Relaxed structures: R-3m Ge4As2Te7(0001) on Fm-3m PbS(100)

6 cells of Ge4As2Te7(0001) on 5 of PbS(100), with [1-210] along [011]; the film is strained by +1.5% and −2.4% in the plane and +0.9% along its normal. The learned potential PET-MAD placed the film on the substrate, for up to three pairs of terminations. DFT then relaxed up to 6 Å on each side of the interface, with the rest of the substrate held and the rest of the film rigid, and the same atoms of each slab alone.

The interface (12 As, 24 Ge, 40 Pb, 40 S and 42 Te atoms), relaxed in r2SCAN+rVV10:
158
Lattice="4.2033 0 0 0 21.0166 0 0 0 60.48" pbc="T T F"
S 0.006 0.008 7.807
Pb 2.106 2.104 7.761
S 0.006 4.211 7.807
Pb 2.106 6.307 7.761
S 0.006 8.414 7.807
Pb 2.106 10.511 7.761
S 0.006 12.618 7.807
Pb 2.106 14.714 7.761
S 0.006 16.821 7.807
Pb 2.106 18.917 7.761
S 2.107 2.099 10.538
S 2.107 6.302 10.538
S 2.107 10.505 10.538
S 2.107 14.709 10.538
S 2.107 18.912 10.538
Pb 0.003 4.201 10.582
Pb 0.003 8.404 10.582
Pb 0.003 12.607 10.582
Pb 0.003 16.811 10.582
Pb 0.003 21.014 10.582
S 0 0 13.691
Pb 2.102 2.102 13.691
S 0 4.203 13.691
Pb 2.102 6.305 13.691
S 0 8.407 13.691
Pb 2.102 10.508 13.691
S 0 12.61 13.691
Pb 2.102 14.712 13.691
S 0 16.813 13.691
Pb 2.102 18.915 13.691
Pb 0 0 16.663
S 2.102 2.102 16.663
Pb 0 4.203 16.663
S 2.102 6.305 16.663
Pb 0 8.407 16.663
S 2.102 10.508 16.663
Pb 0 12.61 16.663
S 2.102 14.712 16.663
Pb 0 16.813 16.663
S 2.102 18.915 16.663
S 0 0 19.635
Pb 2.102 2.102 19.635
S 0 4.203 19.635
Pb 2.102 6.305 19.635
S 0 8.407 19.635
Pb 2.102 10.508 19.635
S 0 12.61 19.635
Pb 2.102 14.712 19.635
S 0 16.813 19.635
Pb 2.102 18.915 19.635
Pb 0 0 22.607
S 2.102 2.102 22.607
Pb 0 4.203 22.607
S 2.102 6.305 22.607
Pb 0 8.407 22.607
S 2.102 10.508 22.607
Pb 0 12.61 22.607
S 2.102 14.712 22.607
Pb 0 16.813 22.607
S 2.102 18.915 22.607
Pb 2.095 2.094 25.68
S 4.199 4.205 25.667
Pb 2.097 6.311 25.679
S 4.195 8.407 25.747
Pb 2.097 10.501 25.698
S 4.197 12.606 25.732
Pb 2.091 14.713 25.667
Pb 2.099 18.917 25.706
S 4.195 0.005 25.768
S 4.196 16.818 25.752
S 2.072 14.711 28.427
S 2.085 2.118 28.473
Pb 4.188 4.198 28.476
S 2.094 6.303 28.472
S 2.107 10.511 28.487
Pb 4.194 12.603 28.526
Pb 4.184 16.802 28.548
S 2.112 18.916 28.482
Pb 0.002 0.001 28.568
Pb 4.2 8.397 28.558
Te 2.66 0.83 31.87
Te 0.524 4.357 31.911
Te 2.627 7.889 31.865
Te 0.507 11.386 31.897
Te 2.672 14.867 31.884
Te 0.489 18.359 31.905
As 2.443 3.143 33.423
As 0.279 6.69 33.446
As 2.437 10.176 33.41
As 2.443 17.165 33.417
As 0.289 13.684 33.48
As 0.275 20.67 33.466
Te 0.534 2.092 35.292
Te 2.633 5.594 35.284
Te 0.533 9.102 35.291
Te 2.646 12.604 35.317
Te 0.525 16.109 35.316
Te 2.639 19.604 35.318
Ge 2.466 0.955 37.004
Ge 0.364 4.458 37.004
Ge 2.466 7.961 37.004
Ge 0.364 11.463 37.004
Ge 2.466 14.966 37.004
Ge 0.364 18.469 37.004
Te 2.656 3.297 38.812
Te 0.554 6.8 38.812
Te 2.656 10.302 38.812
Te 0.554 13.805 38.812
Te 2.656 17.308 38.812
Te 0.554 20.811 38.812
Ge 0.367 2.128 40.541
Ge 2.469 5.631 40.541
Ge 0.367 9.134 40.541
Ge 2.469 12.636 40.541
Ge 0.367 16.139 40.541
Ge 2.469 19.642 40.541
Te 2.666 0.967 42.318
Te 0.564 4.469 42.318
Te 2.666 7.972 42.318
Te 0.564 11.475 42.318
Te 2.666 14.978 42.318
Te 0.564 18.48 42.318
Ge 2.47 3.299 44.093
Ge 0.368 6.802 44.093
Ge 2.47 10.305 44.093
Ge 0.368 13.807 44.093
Ge 2.47 17.31 44.093
Ge 0.368 20.813 44.093
Te 0.559 2.14 45.822
Te 2.66 5.642 45.822
Te 0.559 9.145 45.822
Te 2.66 12.648 45.822
Te 0.559 16.151 45.822
Te 2.66 19.654 45.822
Ge 2.466 0.968 47.627
Ge 0.364 4.471 47.627
Ge 2.466 7.974 47.627
Ge 0.364 11.477 47.627
Ge 2.466 14.979 47.627
Ge 0.364 18.482 47.627
Te 2.631 3.346 49.302
Te 0.529 6.849 49.302
Te 2.631 10.352 49.302
Te 0.529 13.855 49.302
Te 2.631 17.357 49.302
Te 0.529 20.86 49.302
As 0.34 2.229 51.159
As 2.442 5.732 51.159
As 0.34 9.234 51.159
As 2.442 12.737 51.159
As 0.34 16.24 51.159
As 2.442 19.743 51.159
Te 2.63 1.062 52.71
Te 0.528 4.565 52.71
Te 2.63 8.068 52.71
Te 0.528 11.57 52.71
Te 2.63 15.073 52.71
Te 0.528 18.576 52.71

The strained slab of R-3m Ge4As2Te7(0001) alone (12 As, 24 Ge and 42 Te atoms), relaxed in r2SCAN+rVV10:
78
Lattice="4.2033 0 0 0 21.0166 0 0 0 34.56" pbc="T T F"
Te 2.627 0.86 6.869
Te 0.525 4.363 6.869
Te 2.627 7.866 6.867
Te 0.525 11.367 6.868
Te 2.627 14.869 6.867
Te 0.525 18.372 6.869
As 2.396 3.161 8.406
As 0.295 6.665 8.405
As 2.397 10.166 8.406
As 0.294 13.669 8.406
As 2.396 17.171 8.406
As 0.294 20.675 8.406
Te 0.527 2.092 10.276
Te 2.629 5.595 10.275
Te 0.528 9.098 10.276
Te 2.629 12.6 10.276
Te 0.527 16.103 10.276
Te 2.629 19.606 10.275
Ge 2.455 0.948 11.97
Ge 0.353 4.451 11.97
Ge 2.455 7.954 11.97
Ge 0.353 11.457 11.97
Ge 2.455 14.959 11.97
Ge 0.353 18.462 11.97
Te 2.645 3.29 13.779
Te 0.543 6.793 13.779
Te 2.645 10.295 13.779
Te 0.543 13.798 13.779
Te 2.645 17.301 13.779
Te 0.543 20.804 13.779
Ge 0.356 2.121 15.508
Ge 2.458 5.624 15.508
Ge 0.356 9.127 15.508
Ge 2.458 12.63 15.508
Ge 0.356 16.132 15.508
Ge 2.458 19.635 15.508
Te 2.654 0.96 17.285
Te 0.553 4.462 17.285
Te 2.654 7.965 17.285
Te 0.553 11.468 17.285
Te 2.654 14.971 17.285
Te 0.553 18.473 17.285
Ge 2.459 3.292 19.06
Ge 0.357 6.795 19.06
Ge 2.459 10.298 19.06
Ge 0.357 13.801 19.06
Ge 2.459 17.303 19.06
Ge 0.357 20.806 19.06
Te 0.547 2.133 20.788
Te 2.649 5.636 20.788
Te 0.547 9.138 20.788
Te 2.649 12.641 20.788
Te 0.547 16.144 20.788
Te 2.649 19.647 20.788
Ge 2.455 0.962 22.594
Ge 0.353 4.464 22.594
Ge 2.455 7.967 22.594
Ge 0.353 11.47 22.594
Ge 2.455 14.973 22.594
Ge 0.353 18.475 22.594
Te 2.619 3.339 24.269
Te 0.518 6.842 24.269
Te 2.619 10.345 24.269
Te 0.518 13.848 24.269
Te 2.619 17.35 24.269
Te 0.518 20.853 24.269
As 0.329 2.222 26.125
As 2.43 5.725 26.125
As 0.329 9.227 26.125
As 2.43 12.73 26.125
As 0.329 16.233 26.125
As 2.43 19.736 26.125
Te 2.619 1.055 27.677
Te 0.517 4.558 27.677
Te 2.619 8.061 27.677
Te 0.517 11.563 27.677
Te 2.619 15.066 27.677
Te 0.517 18.569 27.677
